Relaxed structures: C2/c PrNbO4(010) on Cmcm InPO4(011)

2 cells of PrNbO4(010) on 1 of InPO4(011), with [101] along [100]; the film is strained by +2.8% and −4.7% in the plane and +1.4% along its normal. The learned potential PET-MAD placed the film on the substrate, for up to three pairs of terminations. DFT then relaxed up to 6 Å on each side of the interface, with the rest of the substrate held and the rest of the film rigid, and the same atoms of each slab alone.

The interface (14 In, 16 Nb, 120 O, 14 P and 16 Pr atoms), relaxed in r2SCAN+rVV10:
180
Lattice="5.3292 0 0 0 10.4464 0 0 0 56" pbc="T T F"
O 5.328 4.18 7.462
O 1.257 1.244 7.622
O 4.07 1.232 7.618
O 0.009 9.505 7.682
P 0.001 0.572 8.169
In 2.669 2.312 8.678
In 0.004 7.877 8.846
P 0.001 4.443 8.906
O 5.325 5.956 9.334
O 1.295 3.84 9.629
O 4.036 3.837 9.631
O 5.327 0.655 9.701
O 1.402 8.657 10.241
O 3.932 8.653 10.242
O 2.662 6.526 10.295
O 2.663 1.143 10.404
P 2.665 7.945 10.822
In 2.667 4.654 11.199
In 0.001 9.955 11.379
P 2.664 1.433 11.879
O 2.662 2.891 12.28
O 2.664 8.177 12.308
O 1.401 0.749 12.5
O 3.929 0.75 12.498
O 1.279 5.571 12.746
O 4.051 5.573 12.744
O 5.327 3.448 12.89
O 0 8.592 12.96
P 0 4.889 13.359
In 0 1.637 13.905
In 2.665 6.86 13.905
P 0 8.831 14.452
O 0 5.129 14.851
O 0 10.268 14.923
O 1.273 8.14 15.043
O 4.056 8.14 15.043
O 1.392 2.559 15.348
O 3.937 2.559 15.348
O 2.665 0.432 15.468
O 2.665 5.571 15.54
P 2.665 1.868 15.938
In 0 3.839 16.485
In 2.665 9.063 16.485
P 2.665 5.811 17.032
O 2.665 2.108 17.43
O 2.665 7.247 17.502
O 1.392 5.119 17.622
O 3.937 5.119 17.622
O 1.273 9.985 17.927
O 4.056 9.985 17.927
O 0 7.858 18.047
O 0 2.55 18.119
P 0 9.294 18.517
In 2.665 0.819 19.064
In 0 6.042 19.064
P 0 2.79 19.611
O 0.007 9.561 20.009
O 0.01 4.226 20.082
O 1.268 2.079 20.202
O 4.052 2.094 20.199
O 1.4 6.969 20.491
O 3.944 6.967 20.491
O 2.664 4.822 20.576
O 2.679 10 20.742
P 2.671 6.255 21.078
In 2.637 3.017 21.626
In 0.013 8.279 21.617
P 2.7 10.23 22.242
O 2.687 6.44 22.573
O 2.641 1.222 22.713
O 1.443 9.498 22.844
O 3.994 9.563 22.822
O 4.032 3.863 23.039
O 1.23 3.855 23.094
O 0.095 6.947 23.169
O 5.282 1.742 23.384
P 5.281 3.219 23.743
In 2.639 5.115 24.207
In 0.126 10.367 24.334
P 5.24 7.071 24.656
O 3.897 6.505 25.119
O 5.196 3.562 25.208
O 5.21 8.492 25.242
O 1.06 6.278 25.35
O 2.466 4.082 25.97
O 0.128 0.765 26.215
O 2.255 9.373 26.333
Nb 1.092 4.937 27.116
Pr 4.018 2.599 27.21
Pr 3.664 7.657 27.335
O 4.628 5.281 27.419
Nb 1.222 10.269 27.54
O 0.885 3.293 27.931
O 2.561 0.949 28.272
O 1.98 6.114 28.267
O 5.177 9.19 28.282
O 0.062 1.265 29.023
O 2.327 8.8 29.013
O 3.066 3.215 29.287
O 4.812 7.003 29.385
Nb 1.394 2.431 29.836
Nb 1.05 7.747 30.019
Pr 3.793 5.137 30.235
Pr 3.869 10.341 30.181
O 0.544 3.81 30.773
O 2.02 1.179 31.072
O 1.946 6.488 31.062
O 0.404 9.06 31.133
O 4.662 1.279 32.115
O 3.097 3.741 32.119
O 4.662 6.502 32.115
O 3.097 8.964 32.119
Pr 1.213 5.119 33.015
Pr 1.213 10.342 33.015
Nb 3.878 2.508 33.248
Nb 3.878 7.731 33.248
O 2.595 1.463 34.165
O 5.162 3.553 34.164
O 2.595 6.686 34.165
O 5.162 8.776 34.164
O 5.163 0.94 34.848
O 2.593 4.077 34.847
O 5.163 6.163 34.848
O 2.593 9.3 34.847
Nb 3.878 5.12 35.764
Nb 3.878 10.343 35.764
Pr 1.214 2.509 35.996
Pr 1.214 7.732 35.996
O 3.097 1.133 36.893
O 4.662 3.888 36.893
O 3.097 6.356 36.893
O 4.662 9.111 36.893
O 0.433 1.13 37.887
O 1.998 3.891 37.884
O 0.433 6.353 37.887
O 1.998 9.114 37.884
Pr 3.877 2.507 38.783
Pr 3.877 7.731 38.783
Nb 1.214 5.119 39.016
Nb 1.214 10.343 39.016
O 2.497 0.941 39.932
O 5.26 4.074 39.933
O 2.497 6.164 39.932
O 5.26 9.298 39.933
O 5.258 1.465 40.615
O 2.498 3.551 40.616
O 5.258 6.689 40.615
O 2.498 8.774 40.616
Nb 1.213 2.508 41.532
Nb 1.213 7.732 41.532
Pr 3.878 5.12 41.764
Pr 3.878 10.343 41.764
O 1.998 1.276 42.661
O 0.432 3.744 42.661
O 1.998 6.5 42.661
O 0.432 8.967 42.661
O 4.666 1.242 43.719
O 3.091 3.777 43.724
O 4.666 6.465 43.719
O 3.091 9 43.724
Pr 1.213 5.121 44.605
Pr 1.213 10.344 44.605
Nb 3.878 2.508 44.818
Nb 3.878 7.731 44.818
O 2.56 1.52 45.726
O 5.196 3.498 45.724
O 2.56 6.743 45.726
O 5.196 8.721 45.724
O 5.184 0.96 46.499
O 2.571 4.064 46.505
O 5.184 6.183 46.499
O 2.571 9.287 46.505
Nb 3.876 5.126 47.394
Nb 3.876 10.349 47.394
Pr 1.211 2.512 47.603
Pr 1.211 7.735 47.603
O 2.901 1.013 48.464
O 4.861 4.024 48.465
O 2.901 6.237 48.464
O 4.861 9.247 48.465

The strained slab of C2/c PrNbO4(010) alone (16 Nb, 64 O and 16 Pr atoms), relaxed in r2SCAN+rVV10:
96
Lattice="5.3292 0 0 0 10.4464 0 0 0 35.84" pbc="T T F"
O 0.203 0.897 6.896
O 2.16 3.886 6.901
O 0.203 6.12 6.896
O 2.16 9.11 6.901
Pr 3.879 2.425 7.784
Pr 3.879 7.648 7.784
Nb 1.203 5.024 7.957
Nb 1.203 10.247 7.957
O 2.545 0.844 8.825
O 2.545 6.068 8.825
O 5.225 3.977 8.881
O 5.226 9.2 8.882
O 5.237 1.438 9.642
O 5.237 6.661 9.642
O 2.519 3.4 9.654
O 2.519 8.623 9.654
Nb 1.188 2.45 10.576
Nb 1.188 7.673 10.576
Pr 3.859 5.055 10.734
Pr 3.859 10.278 10.734
O 2.003 1.165 11.636
O 0.382 3.727 11.65
O 2.003 6.389 11.636
O 0.382 8.951 11.65
O 4.641 1.224 12.65
O 3.076 3.686 12.654
O 4.641 6.447 12.65
O 3.076 8.909 12.654
Pr 1.191 5.064 13.55
Pr 1.191 10.287 13.55
Nb 3.857 2.453 13.783
Nb 3.857 7.676 13.783
O 2.573 1.408 14.7
O 5.14 3.498 14.698
O 2.573 6.631 14.7
O 5.14 8.721 14.698
O 5.141 0.885 15.382
O 2.571 4.022 15.382
O 5.141 6.108 15.382
O 2.571 9.245 15.382
Nb 3.856 5.065 16.299
Nb 3.856 10.288 16.299
Pr 1.192 2.453 16.531
Pr 1.192 7.677 16.531
O 3.075 1.077 17.428
O 4.641 3.833 17.428
O 3.075 6.301 17.428
O 4.641 9.056 17.428
O 0.411 1.075 18.422
O 1.976 3.836 18.418
O 0.411 6.298 18.422
O 1.976 9.059 18.418
Pr 3.856 2.452 19.318
Pr 3.856 7.676 19.318
Nb 1.192 5.064 19.551
Nb 1.192 10.287 19.551
O 2.475 0.886 20.467
O 5.238 4.019 20.468
O 2.475 6.109 20.467
O 5.238 9.243 20.468
O 5.236 1.41 21.15
O 5.236 6.634 21.15
O 2.477 3.496 21.151
O 2.477 8.719 21.151
Nb 1.191 2.453 22.067
Nb 1.191 7.676 22.067
Pr 3.857 5.065 22.299
Pr 3.857 10.288 22.299
O 1.976 1.221 23.196
O 0.41 3.689 23.196
O 1.976 6.444 23.196
O 0.41 8.912 23.196
O 4.644 1.187 24.254
O 3.07 3.722 24.258
O 4.644 6.41 24.254
O 3.07 8.945 24.258
Pr 1.191 5.066 25.14
Pr 1.191 10.289 25.14
Nb 3.856 2.453 25.353
Nb 3.856 7.676 25.353
O 2.538 1.464 26.261
O 5.174 3.443 26.259
O 2.538 6.688 26.261
O 5.174 8.666 26.259
O 5.162 0.904 27.034
O 2.549 4.008 27.04
O 5.162 6.128 27.034
O 2.549 9.232 27.04
Nb 3.854 5.071 27.929
Nb 3.854 10.294 27.929
Pr 1.189 2.457 28.137
Pr 1.189 7.68 28.137
O 2.879 0.958 28.999
O 4.839 3.969 29
O 2.879 6.181 28.999
O 4.839 9.192 29
